Relaxed crystal structures

SrCN2 (R-3m), relaxed in r2SCANh:
{"group": "R-3m", "cell": {"a": 3.971, "c": 15.07}, "sites": [["Sr", "3a", 0, 0, 0], ["C", "3b", 0, 0, 0.5], ["N", "6c", 0, 0, 0.4186]]}

SrC2O2N2 (R3c), relaxed in r2SCANh:
{"group": "R3c", "cell": {"a": 11.889, "c": 12.562}, "sites": [["Sr", "18b", 0.3383, 0.0239, 0], ["O", "18b", 0.2387, 0.1921, 0.9799], ["C", "18b", 0.1204, 0.0983, 0.9751], ["N", "18b", 0.1015, 0.9769, 0.9741], ["O", "18b", 0.249, 0.0862, 0.209], ["C", "18b", 0.1263, 0.0423, 0.2145], ["N", "18b", 0.0441, 0.9136, 0.2161]]}

SrBe(CN2)2 (I4/mcm), relaxed in r2SCANh:
{"group": "I4/mcm", "cell": {"a": 6.544, "c": 9.174}, "sites": [["Sr", "4a", 0, 0, 0.25], ["Be", "4b", 0, 0.5, 0.25], ["C", "8h", 0.1461, 0.6461, 0], ["N", "16l", 0.1481, 0.6481, 0.133]]}

LiSr2Al(CN2)4 (I-42m), relaxed in r2SCANh:
{"group": "I-42m", "cell": {"a": 6.613, "c": 9.72}, "sites": [["Al", "2a", 0, 0, 0], ["Li", "2b", 0, 0, 0.5], ["Sr", "4c", 0, 0.5, 0], ["N", "8i", 0.1578, 0.1578, 0.1133], ["C", "8i", 0.1618, 0.1618, 0.2413], ["N", "8i", 0.1716, 0.1716, 0.3644]]}

SrC2N4H2 (C2/c), relaxed in r2SCANh:
{"group": "I2/a", "cell": {"a": 10.554, "b": 6.338, "c": 6.385, "beta": 93.68}, "sites": [["Sr", "4e", 0.25, 0.0125, 0], ["N", "8f", 0.1191, 0.6751, 0.1425], ["C", "8f", 1.0019, 0.6793, 0.1784], ["N", "8f", 0.8941, 0.6905, 0.2182], ["H", "8f", 0.1347, 0.5602, 0.0358]]}

Sr2Si(CN2)4 (I-42m), relaxed in r2SCANh:
{"group": "I-42m", "cell": {"a": 6.519, "c": 9.982}, "sites": [["Sr", "4c", 0, 0.5, 0], ["Si", "2a", 0, 0, 0], ["C", "8i", 0.167, 0.167, 0.2246], ["N", "8i", 0.1518, 0.1518, 0.0983], ["N", "8i", 0.1919, 0.1919, 0.3407]]}

SrBe(CN2)2 (Ccce), relaxed in r2SCANh:
{"group": "Ccce", "origin": 1, "cell": {"a": 8.227, "b": 6.708, "c": 6.617}, "sites": [["Sr", "4a", 0, 0, 0], ["Be", "4b", 0, 0, 0.5], ["C", "8h", 0.25, 0.75, 0.1434], ["N", "16i", 0.128, 0.6471, 0.1438]]}

LiSr2Al(CN2)4 (Pban), relaxed in r2SCANh:
{"group": "Pban", "origin": 1, "cell": {"a": 9.113, "b": 6.67, "c": 6.682}, "sites": [["Al", "2a", 0, 0, 0], ["Sr", "2b", 0.5, 0, 0], ["Li", "2c", 0.5, 0, 0.5], ["Sr", "2d", 0, 0, 0.5], ["N", "8m", 0.1188, 0.1576, 0.1562], ["C", "8m", 0.2409, 0.1593, 0.2391], ["N", "8m", 0.3571, 0.1623, 0.3233]]}

SrZn(CN2)2 (Ccce), relaxed in r2SCANh:
{"group": "Ccce", "origin": 1, "cell": {"a": 9.211, "b": 6.65, "c": 6.676}, "sites": [["Sr", "4a", 0, 0, 0], ["Zn", "4b", 0, 0, 0.5], ["C", "8h", 0.25, 0.75, 0.1616], ["N", "16i", 0.1308, 0.6701, 0.1655]]}

SrZn(CN2)2 (Ccce), relaxed in HSEsol:
{"group": "Ccce", "origin": 1, "cell": {"a": 9.201, "b": 6.577, "c": 6.598}, "sites": [["Sr", "4a", 0, 0, 0], ["Zn", "4b", 0, 0, 0.5], ["C", "8h", 0.25, 0.75, 0.1636], ["N", "16i", 0.1305, 0.6706, 0.167]]}

SrZn(CN2)2 (I41/acd), relaxed in r2SCANh:
{"group": "I4_1/acd", "origin": 1, "cell": {"a": 6.663, "c": 18.47}, "sites": [["Zn", "8a", 0, 0, 0], ["Sr", "8b", 0, 0, 0.25], ["C", "16e", 0.25, 0.1593, 0.125], ["N", "32g", 0.172, 0.1633, 0.0653]]}

Sr2MgZn(CN2)4 (Pban), relaxed in r2SCANh:
{"group": "Pban", "origin": 1, "cell": {"a": 9.282, "b": 6.704, "c": 6.678}, "sites": [["Zn", "2a", 0, 0, 0], ["Sr", "2b", 0.5, 0, 0], ["Mg", "2c", 0.5, 0, 0.5], ["Sr", "2d", 0, 0, 0.5], ["N", "8m", 0.1271, 0.1692, 0.1708], ["C", "8m", 0.2466, 0.1641, 0.2476], ["N", "8m", 0.3648, 0.1634, 0.3265]]}

LiSr2Al(CN2)4 (Pbcn), relaxed in r2SCANh:
{"group": "Pbcn", "cell": {"a": 6.639, "b": 18.893, "c": 6.634}, "sites": [["Al", "4c", 0, 0.8804, 0.25], ["Li", "4c", 0, 0.6204, 0.25], ["Sr", "4c", 0, 0.1256, 0.25], ["Sr", "4c", 0, 0.3789, 0.25], ["N", "8d", 0.1588, 0.9368, 0.409], ["C", "8d", 0.2378, 0.9964, 0.4092], ["N", "8d", 0.3193, 0.053, 0.4112], ["N", "8d", 0.8443, 0.8211, 0.4066], ["C", "8d", 0.8423, 0.7553, 0.4123], ["N", "8d", 0.8342, 0.6919, 0.4242]]}

NaSr2Al(CN2)4 (Pban), relaxed in HSEsol:
{"group": "Pban", "origin": 1, "cell": {"a": 9.58, "b": 6.626, "c": 6.609}, "sites": [["Al", "2a", 0, 0, 0], ["Sr", "2b", 0.5, 0, 0], ["Na", "2c", 0.5, 0, 0.5], ["Sr", "2d", 0, 0, 0.5], ["N", "8m", 0.1092, 0.16, 0.1643], ["C", "8m", 0.2311, 0.1662, 0.2292], ["N", "8m", 0.3462, 0.1753, 0.2982]]}

BaSr5Zn6(CN2)12 (C222), relaxed in HSEsol:
{"group": "C222", "cell": {"a": 9.143, "b": 6.658, "c": 20.01}, "sites": [["Ba", "2a", 0, 0, 0], ["Sr", "4i", 0, 0, 0.3353], ["Sr", "4j", 0, 0.5, 0.1697], ["Sr", "2c", 0.5, 0, 0.5], ["Zn", "2b", 0, 0.5, 0], ["Zn", "4j", 0, 0.5, 0.3351], ["Zn", "4i", 0, 0, 0.1707], ["Zn", "2d", 0, 0, 0.5], ["C", "4k", 0.25, 0.25, 0.9431], ["C", "4k", 0.25, 0.25, 0.6108], ["C", "4k", 0.25, 0.25, 0.2814], ["C", "4k", 0.25, 0.25, 0.1179], ["C", "4k", 0.25, 0.25, 0.446], ["C", "4k", 0.25, 0.25, 0.7759], ["N", "8l", 0.1358, 0.6558, 0.0577], ["N", "8l", 0.1305, 0.6695, 0.3903], ["N", "8l", 0.1305, 0.6696, 0.7197], ["N", "8l", 0.1282, 0.1764, 0.1168], ["N", "8l", 0.1306, 0.1693, 0.4449], ["N", "8l", 0.1306, 0.1694, 0.7748]]}

SrCN2 (Pnma), relaxed in HSEsol:
{"group": "Pnma", "cell": {"a": 12.33, "b": 3.93, "c": 5.369}, "sites": [["Sr", "4c", 0.1307, 0.25, 0.1144], ["C", "4c", 0.377, 0.25, 0.1165], ["N", "4c", 0.3278, 0.25, 0.9182], ["N", "4c", 0.423, 0.25, 0.3182]]}

SrCN2 (Pnnm), relaxed in HSEsol:
{"group": "Pnnm", "cell": {"a": 5.256, "b": 6.17, "c": 3.917}, "sites": [["Sr", "2a", 0, 0, 0], ["C", "2c", 0, 0.5, 0], ["N", "4g", 0.1962, 0.3929, 0]]}

SrCN2 (C2/m), relaxed in r2SCANh:
{"group": "C2/m", "cell": {"a": 18.862, "b": 3.957, "c": 5.347, "beta": 97.02}, "sites": [["Sr", "2a", 0, 0, 0], ["Sr", "4i", 0.6632, 0, 0.5767], ["C", "2d", 0, 0.5, 0.5], ["C", "4i", 0.1665, 0, 0.0787], ["N", "4i", 0.5336, 0, 0.3173], ["N", "4i", 0.1321, 0, 0.8683], ["N", "4i", 0.1993, 0, 0.2911]]}

SrCN2 (C2/m), relaxed in r2SCANh:
{"group": "C2/m", "cell": {"a": 31.269, "b": 3.951, "c": 5.322, "beta": 94.17}, "sites": [["Sr", "2a", 0, 0, 0], ["Sr", "4i", 0.5996, 0, 0.544], ["Sr", "4i", 0.1977, 0, 0.0908], ["C", "2d", 0, 0.5, 0.5], ["C", "4i", 0.0991, 0, 0.044], ["C", "4i", 0.6997, 0, 0.5924], ["N", "4i", 0.521, 0, 0.7042], ["N", "4i", 0.1198, 0, 0.8569], ["N", "4i", 0.0784, 0, 0.2313], ["N", "4i", 0.6787, 0, 0.3883], ["N", "4i", 0.7198, 0, 0.7987]]}

SrCN2 (I4/mcm), relaxed in r2SCANh:
{"group": "I4/mcm", "cell": {"a": 5.768, "c": 6.683}, "sites": [["Sr", "4a", 0, 0, 0.25], ["C", "4d", 0, 0.5, 0], ["N", "8h", 0.1503, 0.6503, 0]]}

SrCN2 (Pnnm), relaxed in r2SCANh:
{"group": "Pnnm", "cell": {"a": 18.774, "b": 5.415, "c": 3.967}, "sites": [["Sr", "2a", 0, 0, 0], ["Sr", "4g", 0.3295, 0.2584, 0], ["C", "2d", 0, 0.5, 0.5], ["C", "4g", 0.1671, 0.2592, 0], ["N", "4g", 0.4685, 0.1985, 0], ["N", "4g", 0.1373, 0.0579, 0], ["N", "4g", 0.199, 0.4572, 0]]}
